Relaxed structures from a DFT study of these cases:
- a (110) superlattice of rutile TiO2 and SnO2; 3 and 1 cation planes in turn, stress-free
- rutile SnO2; stress-free

They can include metastable forms, forms that only their symmetry keeps from distorting, and reference structures, such as a clean host or a free molecule. Many lattices were held, and may come from another functional. Learned potentials proposed many of the starting structures, and made any amorphous part.

A crystal, started in the rutile structure (SnTi3O8), loosely relaxed in PBEsol with the lattice free:
{"group": "Pmm2", "cell": {"a": 6.59, "b": 13.112, "c": 3.023}, "sites": [["O", "2e", 0.3034, 0, 0.5092], ["O", "2f", 0.3029, 0.5, 0.5094], ["O", "2g", 0, 0.0961, 0.0094], ["O", "2g", 0, 0.3954, 0.0076], ["O", "2h", 0.5, 0.1495, 0.0097], ["O", "2h", 0.5, 0.3409, 0.0111], ["O", "4i", 0.1961, 0.2456, 0.5093], ["Sn", "1b", 0, 0.5, 0.5071], ["Sn", "1d", 0.5, 0.5, 0.0093], ["Ti", "1a", 0, 0, 0.4665], ["Ti", "1c", 0.5, 0, 0.947], ["Ti", "2g", 0, 0.246, 0.9519], ["Ti", "2h", 0.5, 0.2449, 0.4724]]}

A crystal, started in the rutile structure (SnTi3O8), loosely relaxed in PBEsol with the lattice free:
{"group": "Pc", "cell": {"a": 13.111, "b": 6.591, "c": 6.042, "beta": 90.0}, "sites": [["O", "2a", 0.004, 0.1962, 0.7511], ["O", "2a", 0.004, 0.196, 0.2517], ["O", "2a", 0.1, 0.4997, 0.0014], ["O", "2a", 0.1535, 0.0003, 0.001], ["O", "2a", 0.2495, 0.3037, 0.2524], ["O", "2a", 0.2497, 0.3035, 0.7514], ["O", "2a", 0.3453, 0.0005, 0.0016], ["O", "2a", 0.3993, 0.4988, 0.0027], ["O", "2a", 0.4951, 0.194, 0.751], ["O", "2a", 0.4951, 0.1971, 0.2556], ["O", "2a", 0.5902, 0.4988, 0.0022], ["O", "2a", 0.645, 0.0006, 0.0016], ["O", "2a", 0.7493, 0.3028, 0.7512], ["O", "2a", 0.7496, 0.3029, 0.2521], ["O", "2a", 0.8542, 0.0005, 0.0019], ["O", "2a", 0.9086, 0.4998, 0.0007], ["Sn", "2a", 0.7493, 0.4994, 0.0017], ["Sn", "2a", 0.7496, 0.0001, 0.2518], ["Ti", "2a", 0.0037, 0.0003, 0.5297], ["Ti", "2a", 0.0045, 0.4997, 0.2697], ["Ti", "2a", 0.2496, 0.0004, 0.2707], ["Ti", "2a", 0.2496, 0.4999, 0.5321], ["Ti", "2a", 0.4944, 0.4944, 0.7676], ["Ti", "2a", 0.4955, 0.0093, 0.4797]]}

A crystal, started in the rutile structure (32 O, 4 Sn and 12 Ti atoms), relaxed in PBEsol with the lattice free:
48
Lattice="-0.0079 0.0079 6.0239 4.6936 -4.7015 -0.012 9.2359 9.2515 -0.0001" pbc="T T T"
Ti 4.658 -4.554 0.014
Ti 4.581 0.07 0.035
O 3.837 -3.742 1.475
Ti 2.271 -2.153 1.474
Ti 6.881 -2.245 1.467
O 5.574 -0.932 1.454
O 0.963 -0.838 1.463
O 8.359 0.808 1.475
O 3.76 0.888 1.485
Ti 7.058 2.121 1.474
Sn 11.623 2.256 1.466
O 5.478 3.707 1.473
O 10.221 3.695 1.473
O 8.336 5.523 1.471
Ti 4.654 -4.55 3.026
O 6.108 -3.231 2.97
O 7.882 -1.479 2.97
O 3.264 -1.389 2.977
Ti 4.577 0.074 3.047
O 10.645 1.295 2.972
O 6.05 1.366 2.979
O 7.822 3.114 2.98
Ti 4.661 4.513 2.955
Sn 9.279 4.613 2.978
O 10.733 6.11 2.977
O 7.905 7.924 2.984
O 3.833 -3.738 4.487
Ti 6.877 -2.241 4.479
Ti 2.267 -2.149 4.486
O 5.57 -0.928 4.466
O 0.959 -0.834 4.475
O 8.355 0.812 4.487
O 3.756 0.892 4.497
Ti 7.054 2.125 4.486
Sn 11.619 2.26 4.478
O 5.474 3.711 4.485
O 10.217 3.699 4.485
O 8.332 5.527 4.483
O 6.104 -3.227 5.982
O 7.878 -1.475 5.982
O 3.26 -1.385 5.989
O 10.641 1.299 5.984
O 6.046 1.37 5.991
O 7.818 3.118 5.991
Ti 4.657 4.517 5.967
Sn 9.275 4.617 5.99
O 10.729 6.114 5.989
O 7.901 7.928 5.996

A crystal, started in the rutile structure (32 O, 4 Sn and 12 Ti atoms), relaxed in r2SCAN+rVV10 with the lattice free:
48
Lattice="-0.0025 0.0024 6.0346 4.6656 -4.6706 -0.0036 9.2254 9.2353 0" pbc="T T T"
Ti 4.571 0.073 0.004
O 3.806 -3.713 1.482
Ti 2.272 -2.162 1.482
Ti 6.869 -2.235 1.48
O 5.551 -0.914 1.475
O 0.953 -0.84 1.479
O 8.336 0.831 1.481
O 3.743 0.898 1.486
Ti 7.022 2.151 1.482
Sn 11.589 2.275 1.479
O 5.479 3.699 1.481
O 10.189 3.699 1.481
O 8.326 5.525 1.48
Ti 4.633 -4.534 3.006
O 6.081 -3.21 2.987
O 7.855 -1.453 2.987
O 3.251 -1.38 2.99
Ti 4.569 0.074 3.021
O 10.621 1.315 2.987
O 6.033 1.376 2.99
O 7.806 3.13 2.99
O 12.556 3.236 2.987
Ti 4.654 4.517 2.983
Sn 9.258 4.613 2.989
O 10.709 6.096 2.989
O 3.805 -3.712 4.499
Ti 2.271 -2.16 4.499
Ti 6.868 -2.234 4.497
O 5.55 -0.913 4.492
O 0.952 -0.838 4.496
O 8.335 0.832 4.498
O 3.742 0.9 4.503
Ti 7.02 2.152 4.499
Sn 11.587 2.276 4.496
O 5.478 3.701 4.499
O 10.188 3.7 4.498
O 8.325 5.526 4.498
Ti 4.632 -4.532 6.023
O 6.08 -3.209 6.004
O 7.854 -1.452 6.004
O 3.25 -1.379 6.007
O 10.619 1.316 6.005
O 6.032 1.377 6.007
O 7.805 3.131 6.007
O 12.555 3.238 6.005
Ti 4.653 4.518 6.001
Sn 9.257 4.615 6.007
O 10.707 6.097 6.007

A crystal, started in the rutile structure (32 O, 4 Sn and 12 Ti atoms), relaxed in LDA with the lattice free:
48
Lattice="-0.0039 0.0038 5.9799 4.6286 -4.6382 -0.0058 9.1654 9.1844 -0.0001" pbc="T T T"
Ti 4.603 -4.502 -0.003
Ti 4.545 0.068 0.029
O 3.769 -3.677 1.466
Ti 6.83 -2.228 1.466
Ti 2.263 -2.148 1.468
O 5.509 -0.901 1.455
O 0.947 -0.822 1.461
O 8.274 0.821 1.463
O 3.708 0.902 1.474
Ti 6.962 2.145 1.466
Sn 11.506 2.27 1.461
O 5.447 3.673 1.466
O 10.126 3.69 1.465
O 8.26 5.491 1.464
Ti 4.601 -4.5 2.987
O 6.034 -3.183 2.956
O 3.228 -1.367 2.959
O 7.798 -1.442 2.956
Ti 4.543 0.07 3.019
O 10.533 1.314 2.956
O 5.987 1.372 2.959
O 7.752 3.108 2.959
Ti 4.617 4.493 2.956
Sn 9.193 4.593 2.959
O 10.632 6.077 2.959
O 7.849 7.867 2.962
O 5.507 -0.899 4.445
O 3.767 -3.675 4.456
Ti 6.828 -2.226 4.455
Ti 2.261 -2.146 4.458
O 0.945 -0.82 4.451
O 8.272 0.823 4.452
O 3.706 0.904 4.464
Ti 6.96 2.147 4.456
Sn 11.504 2.272 4.451
O 5.445 3.675 4.456
O 10.124 3.692 4.454
O 8.258 5.493 4.453
O 6.032 -3.181 5.946
O 3.226 -1.365 5.949
O 7.796 -1.44 5.946
O 10.531 1.315 5.946
O 5.985 1.374 5.949
O 7.751 3.11 5.949
Ti 4.615 4.495 5.946
Sn 9.191 4.595 5.949
O 10.631 6.078 5.949
O 7.847 7.869 5.952
